Relaxed surfaces of Pt2AlAu (Pmma)

Miller indices refer to the conventional cell with roughly a = 8.0 Å, b = 4.0 Å, c = 22.6 Å. A slab's termination, or an adsorbate's site, needn't be the most stable one. Unless it was free, the lattice is the bulk crystal's, which may come from another functional.

A (001) slab (12 Al, 12 Au and 24 Pt atoms), relaxed in r2SCAN with the first 27 atoms held:
48
Lattice="3.9784 0 0 0 8.0762 0 0 0 35.0234" pbc="T T F"
Pt 1.989 6.057 12.513
Pt 0 4.04 12.82
Pt 0 8.074 12.82
Pt 1.989 2.019 13.088
Al 0 2.019 14.611
Al 1.989 4.308 14.611
Pt 0 6.057 14.644
Al 1.989 7.807 14.611
Pt 1.989 2.019 16.136
Pt 0 0 16.446
Pt 0 4.038 16.446
Pt 1.989 6.057 16.755
Pt 0 2.019 18.247
Al 1.989 0.269 18.28
Al 1.989 3.769 18.28
Al 0 6.057 18.28
Pt 1.989 6.057 19.803
Pt 0 0.002 20.071
Pt 0 4.036 20.071
Pt 1.989 2.019 20.378
Al 0 2.019 21.945
Pt 0 6.057 21.87
Al 1.989 4.257 21.971
Al 1.989 7.857 21.971
Pt 1.989 2.019 23.466
Pt 0 0.06 23.626
Pt 0 3.978 23.626
Au 0 2.019 7.139
Au 1.989 4.065 7.126
Au 1.989 8.049 7.126
Au 0 6.057 7.258
Pt 1.989 2.019 9.107
Pt 0 4.087 9.268
Pt 0 8.028 9.268
Pt 1.989 6.057 9.426
Al 1.989 0.216 10.907
Al 1.989 3.823 10.907
Al 0 6.057 10.939
Pt 0 2.019 11.031
Pt 1.989 6.057 23.797
Au 0 2.019 25.699
Au 1.989 0.039 25.767
Au 1.989 3.999 25.767
Au 0 6.057 25.786
Au 0 0.005 27.882
Au 1.989 2.019 27.877
Au 0 4.033 27.882
Au 1.989 6.057 27.874

A (001) slab with F added as an adsorbate (24 Al, 24 Au, 1 F and 48 Pt atoms), relaxed in r2SCAN with the first 80 atoms held:
97
Lattice="7.9567 0 0 0 8.0762 0 0 0 35.0234" pbc="T T F"
Au 0 2.019 5.891
Au 3.978 2.019 5.891
Au 1.989 4.066 5.881
Au 5.968 4.066 5.881
Au 1.989 8.049 5.881
Au 5.968 8.049 5.881
Au 0 6.057 6.011
Au 3.978 6.057 6.011
Pt 1.989 2.019 7.857
Pt 5.968 2.019 7.857
Pt 0 4.09 8.021
Pt 3.978 4.09 8.021
Pt 0 8.024 8.021
Pt 3.978 8.024 8.021
Pt 1.989 6.057 8.184
Pt 5.968 6.057 8.184
Al 1.989 0.219 9.67
Al 5.968 0.219 9.67
Al 1.989 3.819 9.67
Al 5.968 3.819 9.67
Al 0 6.057 9.696
Al 3.978 6.057 9.696
Pt 0 2.019 9.771
Pt 3.978 2.019 9.771
Pt 1.989 6.057 11.263
Pt 5.968 6.057 11.263
Pt 0 4.04 11.57
Pt 3.978 4.04 11.57
Pt 0 8.074 11.57
Pt 3.978 8.074 11.57
Pt 1.989 2.019 11.838
Pt 5.968 2.019 11.838
Al 0 2.019 13.361
Al 3.978 2.019 13.361
Al 1.989 4.308 13.361
Al 5.968 4.308 13.361
Pt 0 6.057 13.394
Pt 3.978 6.057 13.394
Al 1.989 7.807 13.361
Al 5.968 7.807 13.361
Pt 1.989 2.019 14.886
Pt 5.968 2.019 14.886
Pt 0 0 15.196
Pt 3.978 0 15.196
Pt 0 4.038 15.196
Pt 3.978 4.038 15.196
Pt 1.989 6.057 15.505
Pt 5.968 6.057 15.505
Al 1.989 0.269 17.03
Al 5.968 0.269 17.03
Pt 0 2.019 16.997
Pt 3.978 2.019 16.997
Al 1.989 3.769 17.03
Al 5.968 3.769 17.03
Al 0 6.057 17.03
Al 3.978 6.057 17.03
Pt 1.989 6.057 18.553
Pt 5.968 6.057 18.553
Pt 0 0.002 18.821
Pt 3.978 0.002 18.821
Pt 0 4.036 18.821
Pt 3.978 4.036 18.821
Pt 1.989 2.019 19.128
Pt 5.968 2.019 19.128
Pt 0 6.057 20.62
Pt 3.978 6.057 20.62
Al 0 2.019 20.695
Al 3.978 2.019 20.695
Al 1.989 4.257 20.721
Al 5.968 4.257 20.721
Al 1.989 7.857 20.721
Al 5.968 7.857 20.721
Pt 1.989 2.019 22.216
Pt 5.968 2.019 22.216
Pt 0 0.06 22.376
Pt 3.978 0.06 22.376
Pt 0 3.978 22.376
Pt 3.978 3.978 22.376
Pt 1.989 6.057 22.547
Pt 5.968 6.057 22.547
Au 3.967 2.001 24.423
Au 5.985 0.027 24.525
Au 0.016 1.997 24.453
Au 1.988 4.003 24.525
Au 5.979 3.987 24.488
Au 0.017 6.057 24.55
Au 3.972 6.052 24.527
Au 1.977 0.008 24.569
Au 4.018 0.032 26.635
Au 2.033 2.032 26.637
Au 5.93 2.055 26.64
Au 4.027 3.98 26.643
Au 7.953 3.988 26.6
Au 2.15 5.97 26.649
Au 5.942 6.027 26.587
Au 7.869 0.144 26.659
F 0.855 6.898 28.167

A (001) slab with F added as an adsorbate (24 Al, 24 Au, 1 F and 48 Pt atoms), relaxed in r2SCAN with the first 80 atoms held:
97
Lattice="7.9567 0 0 0 8.0762 0 0 0 35.0234" pbc="T T F"
Au 0 2.019 5.891
Au 3.978 2.019 5.891
Au 1.989 4.066 5.881
Au 5.968 4.066 5.881
Au 1.989 8.049 5.881
Au 5.968 8.049 5.881
Au 0 6.057 6.011
Au 3.978 6.057 6.011
Pt 1.989 2.019 7.857
Pt 5.968 2.019 7.857
Pt 0 4.09 8.021
Pt 3.978 4.09 8.021
Pt 0 8.024 8.021
Pt 3.978 8.024 8.021
Pt 1.989 6.057 8.184
Pt 5.968 6.057 8.184
Al 1.989 0.219 9.67
Al 5.968 0.219 9.67
Al 1.989 3.819 9.67
Al 5.968 3.819 9.67
Al 0 6.057 9.696
Al 3.978 6.057 9.696
Pt 0 2.019 9.771
Pt 3.978 2.019 9.771
Pt 1.989 6.057 11.263
Pt 5.968 6.057 11.263
Pt 0 4.04 11.57
Pt 3.978 4.04 11.57
Pt 0 8.074 11.57
Pt 3.978 8.074 11.57
Pt 1.989 2.019 11.838
Pt 5.968 2.019 11.838
Al 0 2.019 13.361
Al 3.978 2.019 13.361
Al 1.989 4.308 13.361
Al 5.968 4.308 13.361
Pt 0 6.057 13.394
Pt 3.978 6.057 13.394
Al 1.989 7.807 13.361
Al 5.968 7.807 13.361
Pt 1.989 2.019 14.886
Pt 5.968 2.019 14.886
Pt 0 0 15.196
Pt 3.978 0 15.196
Pt 0 4.038 15.196
Pt 3.978 4.038 15.196
Pt 1.989 6.057 15.505
Pt 5.968 6.057 15.505
Al 1.989 0.269 17.03
Al 5.968 0.269 17.03
Pt 0 2.019 16.997
Pt 3.978 2.019 16.997
Al 1.989 3.769 17.03
Al 5.968 3.769 17.03
Al 0 6.057 17.03
Al 3.978 6.057 17.03
Pt 1.989 6.057 18.553
Pt 5.968 6.057 18.553
Pt 0 0.002 18.821
Pt 3.978 0.002 18.821
Pt 0 4.036 18.821
Pt 3.978 4.036 18.821
Pt 1.989 2.019 19.128
Pt 5.968 2.019 19.128
Pt 0 6.057 20.62
Pt 3.978 6.057 20.62
Al 0 2.019 20.695
Al 3.978 2.019 20.695
Al 1.989 4.257 20.721
Al 5.968 4.257 20.721
Al 1.989 7.857 20.721
Al 5.968 7.857 20.721
Pt 1.989 2.019 22.216
Pt 5.968 2.019 22.216
Pt 0 0.06 22.376
Pt 3.978 0.06 22.376
Pt 0 3.978 22.376
Pt 3.978 3.978 22.376
Pt 1.989 6.057 22.547
Pt 5.968 6.057 22.547
Au 3.974 2.019 24.427
Au 1.983 0.028 24.538
Au 5.981 0.039 24.511
Au 0.016 2.019 24.462
Au 1.983 4.01 24.538
Au 5.981 3.999 24.511
Au 0.012 6.057 24.536
Au 3.98 6.057 24.523
Au 7.935 0.059 26.62
Au 2.004 2.019 26.647
Au 7.935 3.979 26.62
Au 2.21 6.057 26.61
Au 5.884 6.057 26.589
Au 4.025 0.091 26.653
Au 5.984 2.019 26.658
Au 4.025 3.947 26.653
F 0.428 6.057 27.982

A (001) slab with F added as an adsorbate (24 Al, 24 Au, 1 F and 48 Pt atoms), relaxed in r2SCAN with the first 80 atoms held:
97
Lattice="7.9567 0 0 0 8.0762 0 0 0 35.0234" pbc="T T F"
Au 0 0.005 5.892
Au 3.978 0.005 5.892
Au 1.989 2.019 5.897
Au 5.968 2.019 5.897
Au 0 4.033 5.892
Au 3.978 4.033 5.892
Au 1.989 6.057 5.9
Au 5.968 6.057 5.9
Au 1.989 0.039 8.006
Au 5.968 0.039 8.006
Au 1.989 3.999 8.006
Au 5.968 3.999 8.006
Au 0 6.057 7.988
Au 3.978 6.057 7.988
Au 0 2.019 8.074
Au 3.978 2.019 8.074
Pt 1.989 6.057 9.977
Pt 5.968 6.057 9.977
Pt 0 0.06 10.147
Pt 3.978 0.06 10.147
Pt 0 3.978 10.147
Pt 3.978 3.978 10.147
Pt 1.989 2.019 10.307
Pt 5.968 2.019 10.307
Al 0 2.019 11.829
Al 3.978 2.019 11.829
Al 1.989 4.257 11.803
Al 5.968 4.257 11.803
Al 1.989 7.857 11.803
Al 5.968 7.857 11.803
Pt 0 6.057 11.904
Pt 3.978 6.057 11.904
Pt 1.989 2.019 13.396
Pt 5.968 2.019 13.396
Pt 0 0.002 13.703
Pt 3.978 0.002 13.703
Pt 0 4.036 13.703
Pt 3.978 4.036 13.703
Pt 1.989 6.057 13.97
Pt 5.968 6.057 13.97
Al 1.989 0.269 15.493
Al 5.968 0.269 15.493
Pt 0 2.019 15.526
Pt 3.978 2.019 15.526
Al 1.989 3.769 15.493
Al 5.968 3.769 15.493
Al 0 6.057 15.494
Al 3.978 6.057 15.494
Pt 1.989 6.057 17.019
Pt 5.968 6.057 17.019
Pt 0 0 17.328
Pt 3.978 0 17.328
Pt 0 4.038 17.328
Pt 3.978 4.038 17.328
Pt 1.989 2.019 17.637
Pt 5.968 2.019 17.637
Pt 0 6.057 19.129
Pt 3.978 6.057 19.129
Al 0 2.019 19.162
Al 3.978 2.019 19.162
Al 1.989 4.308 19.163
Al 5.968 4.308 19.163
Al 1.989 7.807 19.163
Al 5.968 7.807 19.163
Pt 1.989 2.019 20.686
Pt 5.968 2.019 20.686
Pt 0 4.04 20.953
Pt 3.978 4.04 20.953
Pt 0 8.074 20.953
Pt 3.978 8.074 20.953
Pt 1.989 6.057 21.26
Pt 5.968 6.057 21.26
Pt 0 2.019 22.752
Pt 3.978 2.019 22.752
Al 0 6.057 22.827
Al 3.978 6.057 22.827
Al 1.989 0.219 22.853
Al 5.968 0.219 22.853
Al 1.989 3.819 22.853
Al 5.968 3.819 22.853
Pt 1.978 6.057 24.338
Pt 5.967 6.057 24.326
Pt 3.97 4.091 24.495
Pt 7.954 4.087 24.505
Pt 3.97 8.023 24.495
Pt 7.954 8.027 24.505
Pt 1.965 2.019 24.675
Pt 5.974 2.019 24.693
Au 3.964 6.057 26.533
Au 7.94 6.057 26.516
Au 3.995 2.019 26.63
Au 2.009 4.107 26.624
Au 5.923 4.118 26.644
Au 2.009 8.007 26.624
Au 5.923 7.997 26.644
Au 7.799 2.019 26.658
F 1.359 2.019 28.167
